Relaxed surfaces of Li2SnPoO6 (Pnn2)

Miller indices refer to the conventional cell with roughly a = 5.3 Å, b = 5.0 Å, c = 8.7 Å. A slab's termination, or an adsorbate's site, needn't be the most stable one. Unless it was free, the lattice is the bulk crystal's, which may come from another functional.

A (010) slab (12 Li, 36 O, 6 Po and 6 Sn atoms), relaxed in r2SCAN+rVV10:
60
Lattice="5.3243 0 0 0 8.7365 0 0 0 29.0697" pbc="T T F"
O 1.83 1.968 7.277
O 4.462 0.369 7.357
O 1.682 7.613 7.437
Li 0.163 2.187 8.222
Po 2.664 0.553 8.268
Li 2.536 6.034 8.514
Sn 0.049 7.763 8.611
O 3.531 7.58 9.344
O 0.844 6.14 9.527
O 1.04 0.442 9.601
O 3.629 1.774 9.632
O 3.589 4.728 9.705
O 0.876 3.289 9.755
Li 5.291 1.479 10.842
Sn 2.653 3.15 10.766
Po 5.302 4.816 10.817
Li 2.742 6.737 10.919
O 1.741 4.765 11.825
O 4.391 3.307 11.874
O 4.412 6.22 12.01
O 1.745 1.894 12.126
O 4.38 0.391 12.238
O 1.742 7.678 12.254
Po 2.646 0.491 13.295
Li 5.317 2.35 13.311
Li 2.606 5.706 13.311
Sn 5.308 7.557 13.296
O 3.552 7.679 14.337
O 0.914 0.388 14.354
O 3.56 1.827 14.543
O 0.898 6.195 14.527
O 0.89 3.31 14.733
O 3.576 4.756 14.716
Li 5.268 1.337 15.759
Sn 2.646 3.189 15.774
Po 5.308 4.859 15.775
Li 2.655 6.719 15.758
O 4.404 3.31 16.815
O 1.718 4.759 16.832
O 4.407 6.262 16.944
O 1.75 1.852 17.06
O 4.403 0.396 17.245
O 1.729 7.676 17.196
Li 0.08 2.369 18.151
Li 2.629 5.847 18.228
Po 2.64 0.447 18.253
Sn 5.315 7.518 18.304
O 3.538 7.658 19.314
O 0.927 0.36 19.365
O 0.966 6.142 19.438
O 3.506 1.772 19.543
O 3.702 4.811 19.469
O 0.868 3.212 19.725
Sn 2.711 3.395 20.459
Li 5.199 1.666 20.556
Po 0.002 4.921 20.801
Li 2.825 6.555 20.848
O 4.344 3.244 21.632
O 1.799 4.737 21.712
O 4.492 6.336 21.793

A (010) slab (20 Li, 60 O, 10 Po and 10 Sn atoms), relaxed in r2SCAN+rVV10 with the first 38 atoms held:
100
Lattice="5.3243 0 0 0 8.7365 0 0 0 38.9404" pbc="T T F"
O 0.903 3.314 14.725
O 3.59 4.771 14.714
Li 0 1.401 15.769
Sn 2.662 3.199 15.769
Po 0 4.858 15.769
Li 2.662 6.711 15.769
O 4.421 3.314 16.813
O 1.735 4.771 16.823
O 1.753 1.853 17.021
O 4.415 6.221 16.984
O 4.397 0.403 17.182
O 1.759 7.682 17.192
Po 2.662 0.49 18.236
Li 0 2.343 18.236
Li 2.662 5.769 18.236
Sn 0 7.567 18.236
O 0.927 0.403 19.291
O 3.565 7.682 19.28
O 3.572 1.853 19.452
O 0.91 6.221 19.488
O 3.59 4.771 19.65
O 0.903 3.314 19.66
Li 0 1.401 20.704
Sn 2.662 3.199 20.704
Po 0 4.858 20.704
Li 2.662 6.711 20.704
O 4.421 3.314 21.748
O 1.735 4.771 21.758
O 4.415 6.221 21.92
O 1.753 1.853 21.956
O 4.397 0.403 22.117
O 1.759 7.682 22.128
Po 2.662 0.49 23.172
Li 0 2.343 23.172
Li 2.662 5.769 23.172
Sn 0 7.567 23.172
O 0.927 0.403 24.226
O 3.565 7.682 24.216
O 1.831 1.977 7.276
O 4.464 0.377 7.357
O 1.683 7.622 7.439
Li 0.164 2.197 8.225
Po 2.668 0.564 8.267
Li 2.539 6.042 8.52
Sn 0.053 7.775 8.615
O 3.534 7.592 9.347
O 0.851 6.154 9.534
O 1.044 0.456 9.601
O 3.636 1.787 9.627
O 3.597 4.739 9.708
O 0.884 3.302 9.757
Li 5.296 1.487 10.84
Sn 2.661 3.158 10.768
Po 5.311 4.825 10.821
Li 2.748 6.749 10.918
O 1.749 4.772 11.829
O 4.4 3.315 11.876
O 4.421 6.228 12.016
O 1.752 1.894 12.119
O 4.388 0.396 12.237
O 1.752 7.683 12.261
Po 2.656 0.5 13.297
Li 0 2.351 13.304
Li 2.624 5.725 13.307
Sn 5.316 7.569 13.299
O 3.56 7.685 14.341
O 0.923 0.401 14.355
O 3.575 1.85 14.524
O 0.905 6.212 14.539
O 3.567 1.843 24.401
O 0.913 6.218 24.416
O 0.898 3.317 24.599
O 3.585 4.769 24.585
Li 5.286 1.357 25.634
Sn 2.654 3.201 25.641
Po 5.318 4.868 25.643
Li 2.662 6.719 25.636
O 4.414 3.314 26.679
O 1.726 4.764 26.704
O 4.414 6.262 26.821
O 1.759 1.859 26.924
O 4.411 0.404 27.112
O 1.738 7.683 27.065
Li 0.086 2.38 28.022
Po 2.648 0.457 28.12
Li 2.634 5.855 28.1
Sn 5.323 7.526 28.173
O 0.935 0.371 29.232
O 3.546 7.671 29.184
O 3.706 4.824 29.339
O 0.974 6.156 29.313
O 3.513 1.786 29.407
O 0.872 3.223 29.594
Sn 2.715 3.406 30.325
Li 5.201 1.674 30.42
Po 0.005 4.932 30.673
Li 2.826 6.566 30.715
O 4.346 3.254 31.502
O 1.802 4.745 31.584
O 4.493 6.345 31.664
